Relaxed crystal structures

V2GaN (P63/mmc), relaxed in r2SCAN:
{"group": "P6_3/mmc", "cell": {"a": 2.876, "c": 13.023}, "sites": [["V", "4f", "1/3", "2/3", 0.587], ["Ga", "2c", "1/3", "2/3", 0.25], ["N", "2a", 0, 0, 0]]}

V2GaN (P63/mmc), relaxed in r2SCAN:
{"group": "P6_3/mmc", "cell": {"a": 2.821, "c": 13.692}, "sites": [["V", "4f", "1/3", "2/3", 0.6582], ["N", "2c", "1/3", "2/3", 0.25], ["Ga", "2a", 0, 0, 0]]}

V2GaB (P63/mmc), relaxed in PBEsol:
{"group": "P6_3/mmc", "cell": {"a": 2.952, "c": 12.885}, "sites": [["V", "4f", "1/3", "2/3", 0.5898], ["Ga", "2c", "1/3", "2/3", 0.25], ["B", "2a", 0, 0, 0]]}

GaAl3 (P63/mmc), relaxed in r2SCAN:
{"group": "P6_3/mmc", "cell": {"a": 2.843, "c": 18.525}, "sites": [["Al", "4f", "1/3", "2/3", 0.6237], ["Ga", "2c", "1/3", "2/3", 0.25], ["Al", "2a", 0, 0, 0]]}

GaNbN2 (P63/mmc), relaxed in PBEsol:
{"group": "P6_3/mmc", "cell": {"a": 2.961, "c": 10.439}, "sites": [["N", "4f", "1/3", "2/3", 0.6159], ["Nb", "2c", "1/3", "2/3", 0.25], ["Ga", "2a", 0, 0, 0]]}

Ti2GaB (P63/mmc), relaxed in PBEsol:
{"group": "P6_3/mmc", "cell": {"a": 3.127, "c": 13.58}, "sites": [["Ti", "4f", "1/3", "2/3", 0.5893], ["Ga", "2c", "1/3", "2/3", 0.25], ["B", "2a", 0, 0, 0]]}

Mo2GaB (P63/mmc), relaxed in PBEsol:
{"group": "P6_3/mmc", "cell": {"a": 3.095, "c": 12.84}, "sites": [["Mo", "4f", "1/3", "2/3", 0.5931], ["Ga", "2c", "1/3", "2/3", 0.25], ["B", "2a", 0, 0, 0]]}

Nb2GaN (P63/mmc), relaxed in r2SCAN:
{"group": "P6_3/mmc", "cell": {"a": 2.984, "c": 14.337}, "sites": [["Nb", "4f", "1/3", "2/3", 0.5953], ["Ga", "2c", "1/3", "2/3", 0.25], ["N", "2a", 0, 0, 0]]}

Nb2GaN (P63/mmc), relaxed in r2SCAN:
{"group": "P6_3/mmc", "cell": {"a": 2.956, "c": 14.795}, "sites": [["Nb", "4f", "1/3", "2/3", 0.6547], ["N", "2c", "1/3", "2/3", 0.25], ["Ga", "2a", 0, 0, 0]]}

Cr2GaB (P63/mmc), relaxed in r2SCAN:
{"group": "P6_3/mmc", "cell": {"a": 2.912, "c": 12.535}, "sites": [["Cr", "4f", "1/3", "2/3", 0.5899], ["Ga", "2c", "1/3", "2/3", 0.25], ["B", "2a", 0, 0, 0]]}

Cr2GaB (P63/mmc), relaxed in PBEsol:
{"group": "P6_3/mmc", "cell": {"a": 2.877, "c": 12.393}, "sites": [["Cr", "4f", "1/3", "2/3", 0.5896], ["Ga", "2c", "1/3", "2/3", 0.25], ["B", "2a", 0, 0, 0]]}
